Relaxed structures from a DFT study of a Si dangling bond (backed by three N) near the interface of SiO2 on Si3N4

They can include metastable forms and reference structures, such as a clean host or a free molecule. Learned potentials proposed many of the starting structures, and made any amorphous part.

A periodic cell (H10N81O75Si97, charge +1), relaxed in HSE06:
263
Lattice="11.3 0 0 0 11.3 0 0.0291 0.0511 25.4063" pbc="T T T"
O 6.306 10.15 0.143
Si 6.87 8.63 0.242
Si 3.22 9.734 0.308
O 10.5 10.59 0.329
O 9.015 5.898 0.362
N 1.795 6.476 0.351
N 10.723 7.874 0.439
Si 9.636 2.26 0.703
O 5.002 5.924 0.795
N 4.196 8.372 0.812
N 1.682 9.271 0.881
O 11.085 2.956 0.96
Si 1.157 2.034 1.067
Si 6.135 4.8 1.084
N 3.782 11.149 1.093
N 8.303 3.101 1.307
Si 3.487 3.84 1.332
Si 5.515 10.915 1.288
Si 10.014 6.619 1.406
N 6.275 1.039 1.634
O 2.558 2.555 1.691
N 5.095 3.518 1.732
N 9.271 0.879 1.837
N 6.629 7.969 1.829
Si 10.626 11.133 1.883
N 11.207 5.516 2.012
Si 1.528 6.139 1.97
Si 7.782 1.601 2.088
N 0.684 0.888 2.22
N 2.723 4.975 2.344
N 7.115 5.287 2.435
Si 5.034 8.421 2.37
Si 1.306 9.199 2.573
Si 5.525 2.161 2.729
Si 8.036 3.898 2.812
N 5.207 10.058 2.805
Si 7.396 6.928 2.947
N 9.152 7.112 2.896
H 10.277 9.06 2.934
N 10.987 9.78 2.86
Si 3.76 11.022 2.883
N 1.475 7.549 3.082
N 7.081 2.55 3.428
Si 10.982 4.62 3.458
H 3.631 6.88 3.458
N 2.386 10.186 3.515
N 4.311 1.267 3.637
N 0.878 3.428 3.748
N 4.401 7.489 3.685
Si 0.712 1.698 3.824
N 9.494 3.851 3.752
Si 2.381 4.241 3.845
H 9.736 1.889 4.092
N 10.467 1.296 4.45
Si 9.653 6.718 4.524
N 6.824 7.385 4.579
N 2.41 5.664 4.738
N 11.158 5.997 4.652
Si 1.341 6.917 4.718
N 1.96 1.145 4.908
N 3.433 3.524 4.993
Si 3.526 1.861 5.098
N 8.433 5.557 5.111
Si 5.241 7.206 5.148
Si 1.892 10.722 5.091
H 7.438 2.456 5.209
Si 9.032 4.03 5.463
N 0.323 10.422 5.671
Si 10.278 0.318 5.772
N 9.264 7.778 5.842
Si 7.782 6.85 5.914
N 8.077 2.712 5.974
Si 3.313 4.982 5.952
N 4.867 5.666 6.019
N 1.857 7.692 6.215
N 3.061 10.143 6.248
N 8.921 10.685 6.273
H 10.828 5.036 6.382
H 5.555 10.667 6.421
N 5.058 8.273 6.55
N 4.176 1.532 6.685
N 10.154 4.341 6.682
Si 3.352 8.523 6.79
Si 9.288 9.085 6.876
Si 4.28 11.13 6.961
N 10.72 0.858 7.32
N 2.287 5.158 7.375
Si 5.795 5.271 7.422
N 7.001 6.556 7.393
Si 0.354 10.654 7.368
Si 7.47 2.494 7.556
N 6.062 3.542 7.651
Si 1.847 6.78 7.726
N 7.692 9.161 7.734
Si 7.98 10.892 7.741
Si 6.323 8.134 7.833
N 6.804 0.87 7.922
N 10.763 9.292 7.943
N 1.624 0.221 8.142
Si 4.674 2.547 8.08
N 0.565 3.171 8.302
Si 10.235 3.817 8.26
N 3.165 7.687 8.327
Si 0.521 1.503 8.409
N 8.926 2.724 8.534
Si 1.955 4.06 8.631
N 4.218 10.844 8.695
N 4.908 5.534 8.845
N 3.259 3.08 8.885
N 0.59 6.946 8.939
Si 5.667 0.373 9.228
N 8.88 11.148 9.187
Si 0.271 8.607 9.252
Si 4.305 7.008 9.426
Si 2.604 10.985 9.413
N 5.617 8.144 9.453
Si 9.411 1.444 9.579
N 10.18 4.915 9.613
H 5.297 4.985 9.602
N 5.095 1.857 9.703
N 1.704 9.543 9.84
N 11.09 1.261 9.974
N 1.708 4.837 10.173
Si 0.253 5.743 10.178
H 9.509 4.6 10.302
N 6.464 10.648 10.297
Si 3.569 2.287 10.412
N 2.412 0.983 10.669
Si 8.053 11.164 10.671
Si 5.859 9.138 10.822
N 10.909 8.701 10.855
N 8.449 1.55 10.987
N 3.88 6.481 11.027
Si 2.952 5.008 11.335
Si 0.659 0.853 11.367
Si 1.245 9.221 11.442
N 3.676 3.464 11.706
N 11.165 6.227 11.878
Si 10.277 7.645 11.939
O 7.043 8.734 11.906
N 4.465 9.171 11.905
N 8.695 10.728 12.246
Si 3.797 7.622 12.306
N 0.962 10.656 12.265
N 2.043 7.979 12.366
Si 9.087 1.153 12.498
N 10.79 1.565 12.599
O 2.256 5.382 12.777
O 5.6 4.735 12.93
Si 1.219 6.584 12.975
Si 7.375 9.948 12.987
N 6.061 11.075 13.02
H 9.667 9.261 13.148
Si 4.525 3.53 13.256
N 9.584 8.243 13.297
Si 4.594 10.245 13.312
O 3.256 11.134 13.51
O 5.416 2.246 13.595
O 8.041 1.62 13.67
N 4.668 7.05 13.745
Si 1.704 10.735 13.802
Si 6.014 5.949 13.914
O 7.471 6.74 13.874
Si 6.506 1.147 13.959
Si 0.115 1.862 14.144
O 1.194 3.052 14.19
O 0.859 6.875 14.523
Si 8.377 7.94 14.537
O 0.904 0.532 14.628
O 3.594 3.728 14.609
N 7.547 9.434 14.629
O 1.571 9.394 14.652
N 4.84 9.543 14.887
O 10.25 2.152 15.197
Si 4.528 7.912 15.242
O 6.213 5.155 15.316
Si 2.245 3.272 15.422
O 6.389 0.521 15.461
Si 1.554 8.02 15.479
Si 6.267 10.19 15.639
O 3.068 7.6 15.834
O 9.139 7.738 15.927
O 2.424 1.857 16.238
O 5.664 7.397 16.302
O 1.528 4.352 16.445
Si 6.347 5.962 16.71
Si 10.239 1.987 16.802
O 10.526 5.801 16.824
O 0.833 8.252 16.884
O 8.751 1.545 17.161
Si 9.319 6.787 17.233
O 6.139 9.958 17.24
O 0.092 0.972 17.27
O 7.842 6.103 17.314
Si 1.696 0.897 17.385
Si 0.218 4.659 17.402
O 10.57 3.373 17.517
O 1.97 10.576 17.489
O 5.484 5.128 17.74
Si 1.224 9.259 18.117
O 4.687 2.798 18.38
Si 7.975 1.785 18.55
O 7.279 3.247 18.588
O 9.667 7.523 18.639
Si 5.833 10.77 18.626
O 6.841 0.693 18.691
O 2.272 1.581 18.733
Si 5.808 3.911 18.742
O 11.094 9.701 18.735
O 4.383 0.167 18.76
O 0.601 5.079 18.894
Si 3.835 1.648 19.14
O 2.102 8.402 19.195
Si 9.978 8.849 19.549
O 9.051 1.492 19.707
O 8.556 9.568 19.771
O 6.036 9.836 19.934
O 5.748 4.633 20.174
O 3.841 6.566 20.214
Si 0.746 4.964 20.5
Si 2.51 7.47 20.483
O 3.932 2.109 20.68
O 1.853 3.81 20.725
O 1.315 6.439 20.912
Si 7.371 9.84 20.86
Si 4.845 5.616 21.086
O 10.603 8.744 21.051
Si 8.972 0.987 21.243
O 10.661 4.54 21.281
Si 3.142 3.243 21.517
O 7.667 11.324 21.489
O 10.238 0.055 21.605
O 2.875 8.455 21.724
O 8.97 2.404 22.028
O 4.004 4.54 21.963
O 5.798 6.536 21.98
O 7.27 8.709 22.012
Si 10.838 9.954 22.139
O 1.115 10.259 22.365
Si 10.046 3.55 22.454
O 2.664 2.462 22.821
Si 6.813 7.402 22.879
O 11.288 2.686 22.998
Si 2.186 9.208 22.967
O 8.091 6.486 23.282
O 10.131 9.461 23.501
Si 1.408 2.944 23.682
O 9.328 4.328 23.683
O 1.456 4.622 23.75
O 1.274 8.15 23.798
O 3.676 6.546 24.015
O 3.215 9.832 24.065
Si 8.335 5.361 24.434
N 6.113 7.788 24.395
Si 2.54 5.506 24.586
H 9.545 1.832 24.736
O 1.501 1.897 24.916
O 6.929 4.763 25.025
Si 4.708 7.166 25.137
Si 9.959 9.271 25.09
O 3.352 4.24 25.193
Si 1.077 7.995 25.387
O 8.443 8.886 25.36

A periodic cell (H10N81O75Si97, net moment 1 μB), relaxed in HSE06:
263
Lattice="11.3 0 0 0 11.3 0 0.0291 0.0511 25.4063" pbc="T T T"
O 6.302 10.148 0.143
Si 6.866 8.628 0.245
Si 3.216 9.73 0.312
O 10.495 10.59 0.328
O 9.012 5.899 0.361
N 1.792 6.476 0.354
N 10.717 7.872 0.438
Si 9.632 2.257 0.7
O 4.999 5.923 0.792
N 4.193 8.37 0.815
N 1.677 9.27 0.882
O 11.08 2.954 0.952
Si 1.152 2.032 1.066
Si 6.131 4.8 1.083
N 3.777 11.147 1.092
N 8.298 3.1 1.298
Si 3.48 3.838 1.332
Si 5.508 10.913 1.289
Si 10.009 6.618 1.412
N 6.268 1.04 1.626
O 2.555 2.55 1.683
N 5.09 3.517 1.727
N 9.264 0.877 1.832
N 6.626 7.967 1.83
Si 10.621 11.133 1.886
N 11.204 5.513 2.01
Si 1.524 6.139 1.975
Si 7.775 1.601 2.082
N 0.678 0.887 2.217
N 2.716 4.969 2.343
N 7.112 5.286 2.43
Si 5.032 8.42 2.377
Si 1.304 9.198 2.577
Si 5.518 2.16 2.726
Si 8.034 3.898 2.808
N 5.204 10.059 2.804
N 9.149 7.111 2.897
H 10.272 9.059 2.943
N 10.983 9.777 2.855
Si 3.755 11.023 2.887
Si 7.394 6.926 2.953
N 1.473 7.548 3.083
N 7.074 2.551 3.416
Si 10.979 4.62 3.461
H 3.619 6.892 3.469
N 2.382 10.187 3.514
N 4.306 1.269 3.634
N 0.874 3.425 3.743
N 9.489 3.849 3.743
N 4.402 7.488 3.688
Si 0.707 1.694 3.829
Si 2.377 4.239 3.85
H 9.73 1.879 4.1
N 10.464 1.281 4.447
Si 9.652 6.718 4.532
N 11.157 5.998 4.646
N 6.82 7.38 4.577
N 2.409 5.665 4.733
Si 1.34 6.918 4.727
N 1.958 1.141 4.903
N 3.427 3.523 4.995
Si 3.522 1.86 5.106
N 8.432 5.556 5.109
Si 1.89 10.717 5.1
H 7.416 2.461 5.203
Si 5.238 7.203 5.157
Si 9.025 4.023 5.459
N 0.323 10.412 5.672
Si 10.28 0.307 5.778
N 9.259 7.778 5.843
Si 7.78 6.849 5.918
N 8.06 2.712 5.962
Si 3.305 4.986 5.96
N 4.865 5.662 6.017
N 1.855 7.694 6.213
N 3.066 10.139 6.241
N 8.917 10.68 6.271
H 10.834 5.013 6.374
H 5.548 10.665 6.423
N 5.059 8.271 6.551
N 4.174 1.53 6.683
N 10.164 4.31 6.66
Si 3.352 8.52 6.796
Si 9.29 9.083 6.891
Si 4.276 11.128 6.97
N 10.727 0.849 7.316
N 2.28 5.165 7.372
Si 5.79 5.268 7.428
N 6.998 6.552 7.392
Si 0.35 10.637 7.378
Si 7.465 2.487 7.551
N 6.059 3.54 7.649
Si 1.831 6.788 7.741
N 7.688 9.159 7.731
Si 7.974 10.893 7.743
Si 6.323 8.132 7.845
N 6.791 0.867 7.915
N 10.754 9.282 7.947
N 1.627 0.207 8.139
Si 4.673 2.544 8.085
Si 10.247 3.795 8.248
N 0.581 3.157 8.274
N 3.166 7.687 8.324
Si 0.528 1.493 8.409
N 8.924 2.712 8.506
Si 1.954 4.062 8.631
N 4.21 10.842 8.697
N 4.904 5.539 8.846
N 3.262 3.084 8.879
N 0.584 6.949 8.937
Si 5.659 0.367 9.232
N 8.874 11.158 9.181
Si 0.238 8.602 9.294
Si 4.299 7.012 9.436
Si 2.589 10.969 9.428
N 5.618 8.142 9.457
Si 9.406 1.453 9.577
N 10.214 4.863 9.59
H 5.276 4.981 9.604
N 5.09 1.855 9.705
N 1.69 9.546 9.859
N 11.086 1.26 9.967
H 9.367 4.842 10.137
N 1.704 4.832 10.162
Si 0.242 5.743 10.199
N 6.466 10.645 10.291
Si 3.561 2.294 10.412
N 2.405 0.992 10.663
Si 8.051 11.174 10.671
Si 5.875 9.131 10.835
N 10.907 8.682 10.886
N 8.44 1.57 10.974
N 3.864 6.488 11.028
Si 2.924 5.02 11.346
Si 0.651 0.853 11.366
Si 1.179 9.208 11.459
N 3.667 3.475 11.706
N 11.17 6.249 11.837
Si 9.964 7.538 11.762
O 7.064 8.736 11.906
N 4.482 9.162 11.907
N 8.71 10.752 12.225
Si 3.77 7.63 12.311
N 0.952 10.671 12.269
N 2.042 8.012 12.393
Si 9.085 1.165 12.483
N 10.789 1.586 12.589
O 2.234 5.419 12.775
O 5.609 4.734 12.933
Si 1.154 6.618 12.933
Si 7.443 9.932 12.99
N 6.095 11.055 13.021
Si 4.529 3.532 13.248
N 9.627 8.173 13.323
Si 4.621 10.233 13.305
H 10.135 9.039 13.47
O 3.275 11.115 13.503
O 5.41 2.235 13.579
O 8.042 1.636 13.66
N 4.665 7.049 13.746
Si 1.714 10.743 13.787
Si 6.512 1.141 13.942
Si 6.02 5.96 13.908
O 7.467 6.752 13.887
Si 0.12 1.877 14.128
O 1.178 3.086 14.2
O 0.845 6.886 14.511
Si 8.421 7.943 14.517
O 0.943 0.569 14.611
O 3.598 3.728 14.606
N 7.575 9.441 14.639
O 1.532 9.427 14.673
N 4.857 9.542 14.888
O 10.252 2.138 15.191
Si 4.528 7.915 15.236
O 6.21 5.161 15.316
Si 2.244 3.291 15.417
O 6.397 0.529 15.455
Si 1.542 8.024 15.453
Si 6.292 10.191 15.62
O 3.06 7.626 15.822
O 9.115 7.762 15.96
O 2.423 1.88 16.248
O 5.642 7.397 16.322
O 1.536 4.371 16.451
Si 6.341 5.968 16.706
Si 10.246 1.984 16.791
O 10.511 5.802 16.832
O 0.835 8.245 16.879
O 8.759 1.546 17.166
Si 9.305 6.792 17.236
O 6.161 9.968 17.232
O 0.094 0.966 17.272
O 7.83 6.099 17.332
Si 1.699 0.9 17.375
Si 0.217 4.667 17.392
O 10.583 3.369 17.507
O 1.973 10.579 17.488
O 5.482 5.123 17.739
Si 1.226 9.254 18.099
O 4.695 2.795 18.388
Si 7.983 1.786 18.55
O 7.286 3.248 18.595
Si 5.845 10.77 18.611
O 6.848 0.697 18.705
O 2.276 1.572 18.733
Si 5.814 3.912 18.737
O 9.663 7.512 18.656
O 11.1 9.694 18.734
O 4.392 0.164 18.759
O 0.595 5.079 18.892
Si 3.839 1.642 19.137
O 2.102 8.403 19.193
Si 9.983 8.843 19.546
O 9.057 1.495 19.712
O 8.567 9.574 19.777
O 6.043 9.835 19.925
O 5.751 4.633 20.173
O 3.84 6.567 20.214
Si 0.742 4.965 20.492
Si 2.506 7.471 20.476
O 3.926 2.103 20.68
O 1.846 3.808 20.726
O 1.315 6.436 20.91
Si 7.373 9.84 20.855
Si 4.843 5.614 21.081
O 10.607 8.744 21.053
Si 8.972 0.986 21.244
O 10.657 4.541 21.281
Si 3.138 3.24 21.511
O 7.668 11.322 21.493
O 10.238 0.057 21.613
O 2.87 8.452 21.724
O 8.967 2.403 22.032
O 4.001 4.538 21.957
O 5.793 6.534 21.982
O 7.265 8.71 22.01
Si 10.837 9.953 22.14
O 1.114 10.259 22.372
Si 10.043 3.551 22.453
O 2.662 2.465 22.821
Si 6.809 7.404 22.878
O 11.286 2.689 22.997
Si 2.183 9.203 22.969
O 8.087 6.489 23.282
O 10.129 9.459 23.501
Si 1.406 2.946 23.683
O 9.324 4.331 23.68
O 1.451 4.624 23.752
O 1.271 8.146 23.799
O 3.672 6.548 24.016
O 3.214 9.826 24.066
Si 8.332 5.363 24.435
N 6.109 7.789 24.395
Si 2.536 5.508 24.589
H 9.541 1.83 24.732
O 1.497 1.896 24.913
O 6.924 4.765 25.021
Si 4.704 7.167 25.139
Si 9.956 9.27 25.092
O 3.348 4.241 25.191
Si 1.072 7.994 25.39
O 8.438 8.886 25.357

A periodic cell (H10N81O75Si97, charge -1), relaxed in HSE06:
263
Lattice="11.3 0 0 0 11.3 0 0.0291 0.0511 25.4063" pbc="T T T"
O 6.303 10.145 0.145
Si 6.867 8.625 0.251
Si 3.216 9.726 0.316
O 10.495 10.587 0.328
O 9.013 5.899 0.362
N 1.793 6.473 0.358
N 10.717 7.867 0.44
Si 9.632 2.254 0.7
O 5.001 5.92 0.792
N 4.195 8.367 0.819
O 11.081 2.951 0.946
N 1.677 9.267 0.883
Si 1.151 2.028 1.067
Si 6.132 4.797 1.086
N 3.778 11.143 1.092
N 8.3 3.099 1.296
Si 3.48 3.835 1.334
Si 5.508 10.91 1.291
Si 10.009 6.615 1.419
N 6.267 1.039 1.621
O 2.558 2.543 1.676
N 5.091 3.514 1.725
N 9.261 0.873 1.826
N 6.628 7.963 1.833
Si 10.62 11.131 1.888
N 11.204 5.509 2.011
Si 1.523 6.135 1.981
Si 7.774 1.601 2.08
N 0.677 0.884 2.215
N 2.712 4.962 2.342
N 7.115 5.284 2.429
Si 5.035 8.416 2.385
Si 1.305 9.195 2.582
Si 5.517 2.157 2.726
Si 8.037 3.896 2.81
N 5.206 10.057 2.804
N 9.15 7.109 2.9
N 10.983 9.772 2.852
Si 3.756 11.022 2.892
Si 7.395 6.923 2.962
H 10.272 9.058 2.956
N 1.474 7.545 3.083
N 7.073 2.549 3.41
Si 10.978 4.619 3.468
H 3.612 6.902 3.48
N 2.384 10.185 3.513
N 4.307 1.268 3.632
N 0.873 3.42 3.739
N 9.489 3.846 3.742
N 4.406 7.485 3.691
Si 0.706 1.689 3.836
Si 2.377 4.236 3.855
H 9.732 1.881 4.123
N 10.463 1.266 4.444
Si 9.653 6.718 4.542
N 11.159 5.997 4.644
N 6.82 7.376 4.578
N 2.413 5.664 4.729
Si 1.343 6.917 4.735
N 1.961 1.135 4.898
N 3.426 3.521 4.995
Si 3.523 1.858 5.113
N 8.433 5.556 5.107
Si 1.893 10.711 5.109
H 7.401 2.467 5.202
Si 5.239 7.201 5.168
Si 9.023 4.021 5.465
N 0.327 10.401 5.671
Si 10.284 0.295 5.785
N 9.259 7.778 5.846
Si 7.781 6.849 5.924
N 8.051 2.712 5.954
Si 3.301 4.988 5.969
N 4.865 5.657 6.018
N 1.858 7.694 6.21
N 3.076 10.135 6.235
N 8.918 10.672 6.27
H 10.827 5.012 6.389
H 5.548 10.663 6.42
N 5.063 8.269 6.552
N 4.178 1.527 6.679
N 10.165 4.295 6.657
Si 3.354 8.515 6.801
Si 9.295 9.078 6.908
Si 4.28 11.125 6.976
N 10.737 0.839 7.312
N 2.275 5.167 7.369
Si 5.788 5.266 7.436
N 6.996 6.548 7.391
Si 0.352 10.622 7.387
Si 7.467 2.48 7.55
N 6.061 3.538 7.646
N 7.685 9.157 7.725
Si 7.973 10.891 7.745
Si 1.82 6.792 7.753
N 6.786 0.864 7.909
Si 6.326 8.128 7.861
N 10.753 9.273 7.95
N 1.633 0.196 8.136
Si 4.677 2.542 8.09
N 0.592 3.143 8.264
Si 10.258 3.781 8.253
N 3.169 7.683 8.319
Si 0.534 1.481 8.412
N 8.928 2.694 8.484
Si 1.953 4.063 8.634
N 4.212 10.841 8.696
N 3.267 3.086 8.87
N 4.903 5.542 8.851
N 0.582 6.95 8.932
Si 5.66 0.364 9.237
N 8.872 11.159 9.176
Si 0.218 8.593 9.329
Si 4.295 7.016 9.444
Si 2.585 10.957 9.438
N 5.612 8.147 9.46
Si 9.402 1.455 9.578
N 10.241 4.82 9.589
H 5.28 4.991 9.613
N 5.09 1.853 9.705
H 9.345 5.174 9.912
N 1.696 9.545 9.871
N 11.082 1.253 9.963
N 1.71 4.827 10.156
Si 0.237 5.743 10.221
N 6.47 10.64 10.289
Si 3.557 2.3 10.41
N 2.402 0.999 10.655
Si 8.056 11.166 10.672
Si 5.875 9.13 10.848
N 10.912 8.665 10.908
N 8.432 1.57 10.966
N 3.854 6.5 11.03
Si 0.647 0.851 11.365
Si 2.912 5.032 11.355
Si 1.148 9.199 11.47
Si 9.751 7.435 11.587
N 3.664 3.48 11.705
N 11.198 6.25 11.823
O 7.037 8.742 11.934
N 4.475 9.17 11.905
N 8.713 10.764 12.224
Si 3.751 7.642 12.318
N 0.955 10.684 12.27
N 2.047 8.04 12.428
Si 9.08 1.173 12.477
N 10.785 1.596 12.584
O 2.253 5.445 12.79
O 5.603 4.739 12.937
Si 1.13 6.633 12.912
Si 7.472 9.919 13.001
N 6.108 11.052 13.029
Si 4.528 3.535 13.242
N 9.579 8.136 13.246
Si 4.629 10.235 13.302
H 10.219 8.899 13.427
O 3.281 11.116 13.511
O 5.409 2.237 13.577
O 8.042 1.648 13.659
N 4.658 7.057 13.75
Si 1.716 10.75 13.781
Si 6.514 1.142 13.938
Si 6.009 5.967 13.912
O 7.441 6.756 13.941
Si 0.118 1.886 14.118
O 1.163 3.106 14.209
O 0.833 6.899 14.508
Si 8.451 7.945 14.484
O 0.96 0.593 14.604
O 3.597 3.722 14.606
N 7.591 9.447 14.655
O 1.513 9.457 14.699
N 4.863 9.55 14.893
O 10.252 2.134 15.191
Si 4.522 7.924 15.234
O 6.165 5.158 15.327
Si 2.243 3.298 15.411
Si 1.532 8.033 15.438
O 6.402 0.538 15.459
Si 6.306 10.195 15.609
O 3.052 7.647 15.821
O 9.148 7.779 15.944
O 2.425 1.889 16.252
O 5.62 7.405 16.34
O 1.545 4.374 16.461
Si 6.334 5.982 16.698
Si 10.253 1.982 16.787
O 10.512 5.8 16.836
O 0.837 8.243 16.881
O 8.767 1.545 17.174
Si 9.309 6.807 17.209
O 6.174 9.979 17.231
O 0.098 0.965 17.278
O 7.833 6.115 17.307
Si 1.704 0.903 17.369
Si 0.218 4.668 17.386
O 10.59 3.366 17.509
O 1.981 10.583 17.498
O 5.503 5.143 17.765
Si 1.23 9.253 18.09
O 4.707 2.803 18.393
Si 7.992 1.788 18.555
O 7.3 3.252 18.609
O 9.661 7.517 18.646
Si 5.854 10.775 18.603
O 6.856 0.704 18.724
O 2.283 1.576 18.731
Si 5.828 3.92 18.743
O 11.108 9.696 18.741
O 4.402 0.172 18.759
O 0.594 5.077 18.893
Si 3.846 1.648 19.131
O 2.104 8.404 19.196
Si 9.986 8.841 19.536
O 9.066 1.495 19.72
O 8.573 9.578 19.78
O 6.046 9.839 19.923
O 5.757 4.625 20.191
O 3.842 6.564 20.216
Si 0.74 4.964 20.489
Si 2.507 7.469 20.473
O 3.926 2.106 20.679
O 1.841 3.806 20.731
O 1.317 6.434 20.912
Si 7.375 9.84 20.851
Si 4.844 5.611 21.083
O 10.604 8.739 21.05
Si 8.975 0.982 21.248
O 10.656 4.541 21.283
Si 3.136 3.24 21.51
O 7.671 11.319 21.5
O 10.241 0.053 21.622
O 2.872 8.444 21.727
O 8.969 2.398 22.041
O 3.996 4.54 21.96
O 5.79 6.533 21.989
O 7.263 8.709 22.008
Si 10.836 9.944 22.138
O 1.113 10.249 22.373
Si 10.043 3.55 22.454
O 2.663 2.465 22.821
Si 6.808 7.405 22.879
O 11.288 2.69 22.998
Si 2.183 9.194 22.971
O 8.087 6.489 23.283
O 10.13 9.45 23.502
Si 1.407 2.945 23.685
O 9.324 4.332 23.68
O 1.452 4.622 23.757
O 1.271 8.139 23.803
O 3.672 6.547 24.02
O 3.214 9.819 24.068
Si 8.333 5.364 24.438
N 6.11 7.788 24.397
Si 2.537 5.507 24.594
H 9.54 1.828 24.732
O 1.497 1.892 24.912
O 6.924 4.764 25.021
Si 4.706 7.166 25.143
Si 9.958 9.266 25.094
O 3.351 4.239 25.192
Si 1.073 7.99 25.396
O 8.439 8.885 25.357
